Relaxed structures: P4/mbm V3B2(110) on R-3 BaSnF6(01-12)

3 cells of V3B2(110) on 2 of BaSnF6(01-12), with [1-11] along [2-201]; the film is strained by +2.5% and −3.9% in the plane and +0.5% along its normal. The learned potential PET-MAD placed the film on the substrate, for up to three pairs of terminations. DFT then relaxed up to 6 Å on each side of the interface, with the rest of the substrate held and the rest of the film rigid, and the same atoms of each slab alone.

The interface (36 B, 12 Ba, 72 F, 12 Sn and 54 V atoms), relaxed in r2SCAN+rVV10:
186
Lattice="4.8797 7.32 0 -4.8797 7.32 0 0 0 46.08" pbc="T T F"
F -1.565 6.936 7.081
F 3.314 6.936 7.081
F 0.232 1.645 8.074
F 0.232 8.965 8.074
F 0.679 5.898 8.345
F 0.679 13.219 8.345
Sn -0.653 7.311 8.725
Sn 4.227 7.311 8.725
Ba 1.837 3.636 9.025
Ba 1.837 10.956 9.025
F -2.166 8.46 9.393
F 2.714 8.46 9.393
F -1.677 5.864 9.708
F 3.203 5.864 9.708
F -0.685 3.308 10.279
F -0.685 10.628 10.279
F 0.084 0.346 10.552
F 0.084 7.666 10.552
F 0.944 5.145 11.247
F 0.944 12.465 11.247
F 1.539 2.564 11.577
F 1.539 9.884 11.577
Ba -2.431 7.314 11.997
Ba 2.449 7.314 11.997
Sn -0.016 3.664 12.117
Sn -0.016 10.984 12.117
F -1.595 4.735 12.599
F -1.595 12.055 12.599
F -0.954 2.158 12.968
F -0.954 9.478 12.968
F -0.071 6.905 13.451
F -0.071 14.225 13.451
F 0.676 4.075 13.909
F 0.676 11.395 13.909
F -3.32 8.822 14.392
F 1.56 8.822 14.392
F -2.698 6.233 14.751
F 2.182 6.233 14.751
Ba -1.832 3.66 15.264
Sn -4.272 7.32 15.264
Sn 0.608 7.32 15.264
Ba -1.832 10.98 15.264
F -0.966 8.407 15.777
F 3.914 8.407 15.777
F -0.343 5.818 16.137
F -0.343 13.138 16.137
F 0.54 3.245 16.62
F 0.54 10.565 16.62
F -3.593 7.735 17.078
F 1.287 7.735 17.078
F -2.71 5.162 17.561
F 2.17 5.162 17.561
F -2.087 9.893 17.92
F 2.793 9.893 17.92
Sn 1.219 3.66 18.433
Ba -1.221 7.32 18.433
Ba 3.659 7.32 18.433
Sn 1.219 10.98 18.433
F -0.355 4.747 18.946
F -0.356 12.067 18.946
F 0.267 2.158 19.306
F 0.267 9.478 19.306
F -3.729 6.905 19.789
F 1.15 6.905 19.789
F 1.898 4.075 20.247
F 1.898 11.395 20.247
F -1.982 8.908 20.709
F 2.788 8.733 20.83
F -1.389 6.302 21.049
F 3.38 6.173 21.288
Sn -2.941 7.41 21.517
Ba -0.76 3.7 21.582
Sn 1.772 7.25 21.617
F 0.448 1.312 21.97
Ba -0.611 10.992 22.105
F 0.226 8.301 22.198
F -3.976 5.976 22.332
F 0.92 5.676 22.483
F 1.8 10.536 22.911
F -2.299 7.901 23.346
F 2.421 7.565 23.502
F -1.583 5.243 23.867
F -0.746 2.732 24.041
Ba 0.006 0.31 24.392
F 0.617 12.33 24.623
F -0.142 9.608 24.705
F -1.877 11.542 24.703
Ba 0.012 7.011 24.775
Sn 2.282 11.03 24.866
F 0.998 1.908 26.443
F -0.401 4.628 26.384
F -2.223 6.908 26.396
Sn -0.95 10.732 26.36
F 3.285 8.831 26.501
F -0.12 13.914 26.694
F 2.051 6.445 27.288
V -0.4 2.784 27.722
V -1.95 5.286 27.716
V -3.635 7.669 27.797
V 1.959 10.107 28.048
V 3.595 7.672 28.137
V 0.414 5.184 28.182
V -1.229 7.684 28.191
V -2.891 10.053 28.175
V 0.396 12.554 28.165
V 2.81 5.182 28.855
V 1.189 7.626 28.867
V -0.418 10.084 28.869
B 0.381 1.559 29.341
B -1.23 3.99 29.31
B -2.843 6.429 29.343
V 0.747 3.636 30.222
B 1.298 5.88 30.223
V -0.869 6.075 30.218
B 2.756 6.973 30.206
B -0.329 8.328 30.22
V -2.503 8.517 30.229
V 3.288 9.232 30.192
B 1.132 9.413 30.185
B -1.964 10.763 30.214
V 1.673 11.667 30.184
B -0.505 11.855 30.2
V 0.048 14.108 30.214
B 0.389 1.554 31.121
B -1.235 3.993 31.106
B -2.853 6.426 31.122
V 2.842 5.208 31.663
V 1.215 7.654 31.661
V -0.411 10.092 31.66
V 0.397 5.213 32.237
V -1.226 7.654 32.239
V 3.65 7.65 32.228
V -2.852 10.095 32.241
V 2.027 10.091 32.229
V 0.4 12.529 32.233
V -0.419 2.772 32.816
V -2.04 5.212 32.818
V -3.67 7.651 32.818
B 2.026 6.432 33.372
B 0.399 8.872 33.372
B -1.228 11.312 33.372
B -0.326 1.018 34.255
B 1.124 2.087 34.255
B -1.952 3.458 34.255
V 1.671 4.346 34.258
B -0.502 4.527 34.255
B -3.579 5.898 34.255
V 4.008 6.078 34.257
V 0.044 6.786 34.258
B -2.129 6.967 34.255
V 2.382 8.518 34.257
V -1.582 9.226 34.258
V 0.755 10.958 34.257
B 2.025 6.433 35.162
B 0.399 8.873 35.162
B -1.228 11.313 35.162
V -0.414 2.771 35.689
V -2.041 5.211 35.689
V -3.667 7.651 35.689
V 0.393 5.2 36.28
V -1.233 7.64 36.28
V 3.658 7.662 36.279
V -2.86 10.08 36.28
V 2.031 10.102 36.279
V 0.404 12.542 36.279
V 2.839 5.212 36.904
V 1.213 7.652 36.904
V -0.414 10.092 36.904
B 0.399 1.552 37.339
B -1.227 3.992 37.339
B -2.854 6.432 37.339
B 1.307 5.907 38.199
B 2.743 6.958 38.197
B -0.319 8.347 38.199
B 1.116 9.398 38.197
B -1.946 10.787 38.199
B -0.51 11.838 38.197
V 3.305 9.259 38.347
V 1.678 11.699 38.347
V 0.052 14.139 38.347
V 0.749 3.604 38.352
V -0.878 6.044 38.352
V -2.504 8.484 38.352
B 0.398 1.552 39.026
B -1.229 3.992 39.026
B -2.855 6.432 39.026

The strained slab of P4/mbm V3B2(110) alone (36 B and 54 V atoms), relaxed in r2SCAN+rVV10:
90
Lattice="4.8797 7.32 0 -4.8797 7.32 0 0 0 25.6" pbc="T T F"
V -0.341 2.821 7.166
V -1.968 5.26 7.166
V -3.594 7.7 7.166
V 0.427 5.216 7.542
V -1.2 7.656 7.542
V 3.768 7.744 7.542
V -2.826 10.096 7.542
V 2.141 10.184 7.542
V 0.514 12.624 7.542
V 2.912 5.261 8.221
V 1.285 7.701 8.221
V -0.341 10.141 8.221
B 0.471 1.6 8.748
B -1.155 4.04 8.748
B -2.782 6.48 8.748
V 0.827 3.686 9.625
B 1.374 5.935 9.58
V -0.799 6.127 9.625
B 2.822 7.026 9.58
B -0.252 8.375 9.58
V -2.426 8.566 9.625
V 3.369 9.274 9.625
B 1.196 9.466 9.581
B -1.879 10.815 9.58
V 1.742 11.714 9.625
B -0.431 11.906 9.581
V 0.116 14.154 9.625
B 0.472 1.6 10.532
B -1.155 4.04 10.532
B -2.782 6.48 10.532
V 2.911 5.26 11.055
V 1.285 7.7 11.055
V -0.342 10.14 11.055
V 0.476 5.265 11.629
V -1.151 7.705 11.629
V 3.72 7.696 11.629
V -2.777 10.145 11.629
V 2.094 10.136 11.629
V 0.467 12.576 11.629
V -0.342 2.82 12.221
V -1.968 5.261 12.221
V -3.595 7.7 12.221
B 2.098 6.481 12.769
B 0.471 8.921 12.769
B -1.155 11.361 12.769
B -0.254 1.067 13.652
B 1.197 2.135 13.652
B -1.88 3.507 13.652
V 1.743 4.394 13.655
B -0.43 4.575 13.652
B -3.507 5.947 13.652
V 4.081 6.126 13.655
V 0.116 6.834 13.655
B -2.057 7.015 13.652
V 2.454 8.566 13.655
V -1.51 9.274 13.655
V 0.828 11.006 13.655
B 2.098 6.481 14.56
B 0.471 8.921 14.56
B -1.156 11.361 14.56
V -0.342 2.82 15.087
V -1.968 5.26 15.087
V -3.595 7.699 15.087
V 0.466 5.248 15.677
V -1.161 7.688 15.677
V 3.73 7.71 15.677
V -2.787 10.128 15.677
V 2.103 10.15 15.677
V 0.477 12.59 15.677
V 2.912 5.26 16.301
V 1.285 7.7 16.301
V -0.342 10.14 16.301
B 0.471 1.6 16.737
B -1.155 4.04 16.737
B -2.782 6.48 16.737
B 1.38 5.955 17.596
B 2.815 7.006 17.594
B -0.247 8.395 17.596
B 1.189 9.446 17.594
B -1.873 10.835 17.596
B -0.438 11.886 17.594
V 0.821 3.652 17.749
V -0.805 6.092 17.749
V -2.432 8.532 17.749
V 3.377 9.308 17.745
V 1.751 11.748 17.745
V 0.124 14.188 17.745
B 0.47 1.6 18.423
B -1.156 4.04 18.423
B -2.783 6.48 18.423

The interface (36 B, 12 Ba, 72 F, 12 Sn and 54 V atoms), relaxed in r2SCAN+rVV10:
186
Lattice="4.8797 7.32 0 -4.8797 7.32 0 0 0 46.08" pbc="T T F"
F -1.565 6.936 6.837
F 3.314 6.936 6.837
F 0.232 1.645 7.83
F 0.232 8.965 7.83
F 0.679 5.898 8.101
F 0.679 13.219 8.101
Sn -0.653 7.311 8.482
Sn 4.227 7.311 8.482
Ba 1.837 3.636 8.782
Ba 1.837 10.956 8.782
F -2.166 8.46 9.15
F 2.714 8.46 9.15
F -1.677 5.864 9.465
F 3.203 5.864 9.465
F -0.685 3.308 10.036
F -0.685 10.628 10.036
F 0.084 0.346 10.309
F 0.084 7.666 10.309
F 0.944 5.145 11.003
F 0.944 12.465 11.003
F 1.539 2.564 11.334
F 1.539 9.884 11.334
Ba -2.431 7.314 11.753
Ba 2.449 7.314 11.753
Sn -0.016 3.664 11.873
Sn -0.016 10.984 11.873
F -1.595 4.735 12.355
F -1.595 12.055 12.355
F -0.954 2.158 12.724
F -0.954 9.478 12.724
F -0.071 6.905 13.207
F -0.071 14.225 13.207
F 0.676 4.075 13.665
F 0.676 11.395 13.665
F -3.32 8.822 14.148
F 1.56 8.822 14.148
F -2.698 6.233 14.508
F 2.182 6.233 14.508
Ba -1.832 3.66 15.021
Sn -4.272 7.32 15.021
Sn 0.608 7.32 15.021
Ba -1.832 10.98 15.021
F -0.966 8.407 15.534
F 3.914 8.407 15.534
F -0.343 5.818 15.893
F -0.343 13.138 15.893
F 0.54 3.245 16.376
F 0.54 10.565 16.376
F -3.593 7.735 16.834
F 1.287 7.735 16.834
F -2.71 5.162 17.317
F 2.17 5.162 17.317
F -2.087 9.893 17.677
F 2.793 9.893 17.677
Sn 1.219 3.66 18.19
Ba -1.221 7.32 18.19
Ba 3.659 7.32 18.19
Sn 1.219 10.98 18.19
F -0.355 4.747 18.703
F -0.356 12.067 18.703
F 0.267 2.158 19.062
F 0.267 9.478 19.062
F -3.729 6.905 19.546
F 1.15 6.905 19.546
F 1.898 4.075 20.004
F 1.898 11.395 20.004
F 2.759 8.843 20.522
F -2.189 8.826 20.564
F 3.394 6.25 20.851
F -1.495 6.263 20.863
Ba -0.549 3.655 21.274
Sn -3.114 7.284 21.387
Sn 1.83 7.324 21.36
Ba -0.667 11.009 21.423
F 0.236 8.417 21.758
F 0.205 1.043 21.943
F 0.894 13.04 22.173
F 0.891 5.861 22.292
F 1.759 3.26 22.807
F -2.404 7.657 23.187
F 2.486 7.808 23.181
F -1.526 4.357 23.429
F 0.838 10.236 23.578
F -1.364 12.393 23.641
Ba -0.158 7.926 24.387
Sn 1.893 4.262 24.605
Ba 4.661 7.119 24.928
Sn 2.33 10.785 25.011
F -1.971 9.867 25.2
F 1.282 12.478 25.169
F 0.446 2.479 25.949
F -0.893 5.383 25.893
F -2.595 7.533 25.952
F 1.866 7.237 26.12
F 0.38 9.691 26.292
F -1.228 12.382 26.351
V 0.362 4.201 27.213
V -2.855 9.187 27.18
V -1.326 6.701 27.303
V 2.787 4.349 27.85
V 1.182 6.794 27.827
V -0.44 9.19 27.876
B 0.406 0.748 28.463
B -1.23 3.183 28.478
B -2.863 5.633 28.511
B 1.262 5.022 29.205
B 2.687 6.088 29.235
B -0.356 7.453 29.233
V 3.287 8.421 29.217
B 1.074 8.51 29.245
B -1.988 9.905 29.211
V 1.668 10.87 29.226
B -0.554 10.962 29.235
V 0.037 13.306 29.227
V 0.723 2.781 29.254
V -0.9 5.223 29.274
V -2.536 7.673 29.286
B 0.353 0.7 30.192
B -1.268 3.136 30.201
B -2.895 5.582 30.22
V 2.79 4.339 30.686
V 1.169 6.776 30.695
V -0.461 9.22 30.695
V 3.608 6.784 31.242
V 1.981 9.225 31.246
V 0.352 11.665 31.245
V 0.357 4.353 31.287
V -1.267 6.792 31.294
V -2.895 9.235 31.291
V -0.468 1.904 31.857
V -2.093 4.343 31.863
V -3.724 6.787 31.863
B 1.987 5.568 32.396
B 0.361 8.01 32.398
B -1.268 10.451 32.395
V 1.617 3.476 33.298
B -0.557 3.654 33.297
V -0.01 5.916 33.298
B -2.184 6.094 33.297
B 4.508 7.468 33.298
V 2.332 7.649 33.298
V -1.636 8.357 33.298
B -3.81 8.534 33.297
B 2.881 9.908 33.298
V 0.706 10.089 33.298
B 1.255 12.348 33.298
V -0.921 12.529 33.298
B 1.985 5.57 34.19
B 0.359 8.01 34.19
B -1.268 10.45 34.19
V -0.473 1.902 34.721
V -2.1 4.342 34.721
V -3.726 6.781 34.721
V 0.358 4.349 35.28
V -1.269 6.789 35.28
V -2.895 9.229 35.28
V 3.603 6.79 35.359
V 1.976 9.23 35.359
V 0.35 11.669 35.359
V 2.797 4.344 35.882
V 1.171 6.784 35.882
V -0.456 9.224 35.882
B 0.333 0.685 36.398
B -1.294 3.126 36.398
B -2.92 5.565 36.398
V 0.712 2.783 37.281
B 1.248 5.018 37.306
V -0.915 5.223 37.281
B -0.378 7.458 37.306
V -2.541 7.663 37.281
B -2.005 9.898 37.306
B 2.699 6.083 37.371
V 3.292 8.427 37.407
B 1.072 8.523 37.371
V 1.665 10.867 37.407
B -0.554 10.963 37.371
V 0.039 13.307 37.407
B 0.405 0.733 38.122
B -1.222 3.173 38.122
B -2.848 5.613 38.122
V 2.675 4.245 38.662
V 1.049 6.685 38.662
V -0.578 9.125 38.662
V 0.281 4.351 39.257
V -1.346 6.791 39.257
V -2.972 9.231 39.257

The strained slab of P4/mbm V3B2(110) alone (36 B and 54 V atoms), relaxed in r2SCAN+rVV10:
90
Lattice="4.8797 7.32 0 -4.8797 7.32 0 0 0 25.6" pbc="T T F"
V 0.418 4.435 6.784
V -1.209 6.876 6.784
V -2.836 9.315 6.784
V 2.682 4.251 7.38
V 1.055 6.691 7.38
V -0.571 9.131 7.38
B 0.401 0.759 7.994
B -1.225 3.199 7.994
B -2.852 5.639 7.994
B 2.702 6.096 8.716
V 3.292 8.445 8.716
B 1.075 8.536 8.716
V 1.665 10.884 8.716
B -0.551 10.976 8.716
V 0.039 13.325 8.716
V 0.709 2.788 8.791
B 1.26 5.029 8.775
V -0.917 5.229 8.792
B -0.367 7.469 8.775
V -2.544 7.668 8.792
B -1.993 9.909 8.774
B 0.348 0.711 9.713
B -1.278 3.151 9.714
B -2.905 5.591 9.714
V 2.799 4.35 10.2
V 1.172 6.79 10.2
V -0.455 9.23 10.2
V 3.607 6.797 10.743
V 1.98 9.237 10.743
V 0.353 11.677 10.743
V 0.353 4.361 10.796
V -1.273 6.801 10.796
V -2.9 9.241 10.796
V -0.474 1.913 11.369
V -2.1 4.353 11.369
V -3.727 6.792 11.369
B 1.986 5.582 11.904
B 0.36 8.021 11.904
B -1.267 10.461 11.904
V 1.615 3.485 12.803
B -0.559 3.663 12.803
V -0.012 5.925 12.803
B -2.186 6.103 12.803
B 4.506 7.477 12.803
V 2.33 7.658 12.803
V -1.639 8.365 12.803
B -3.813 8.543 12.803
B 2.879 9.917 12.803
V 0.704 10.098 12.803
B 1.253 12.357 12.803
V -0.923 12.538 12.803
B 1.983 5.579 13.695
B 0.356 8.019 13.695
B -1.27 10.459 13.695
V -0.476 1.91 14.227
V -2.102 4.35 14.227
V -3.729 6.79 14.227
V 0.355 4.357 14.785
V -1.271 6.797 14.785
V -2.898 9.237 14.785
V 3.601 6.798 14.864
V 1.974 9.238 14.864
V 0.348 11.678 14.864
V 2.795 4.353 15.388
V 1.169 6.793 15.388
V -0.458 9.233 15.388
B 0.331 0.694 15.904
B -1.296 3.134 15.904
B -2.922 5.574 15.904
V 0.71 2.792 16.786
B 1.246 5.027 16.812
V -0.917 5.232 16.786
B -0.381 7.467 16.812
V -2.544 7.672 16.786
B -2.007 9.907 16.812
B 2.696 6.091 16.876
V 3.289 8.436 16.912
B 1.07 8.531 16.876
V 1.663 10.876 16.912
B -0.557 10.971 16.876
V 0.036 13.316 16.912
B 0.402 0.742 17.627
B -1.224 3.182 17.627
B -2.851 5.622 17.627
V 2.673 4.254 18.168
V 1.047 6.694 18.168
V -0.58 9.134 18.168
V 0.278 4.359 18.762
V -1.348 6.799 18.762
V -2.975 9.239 18.762
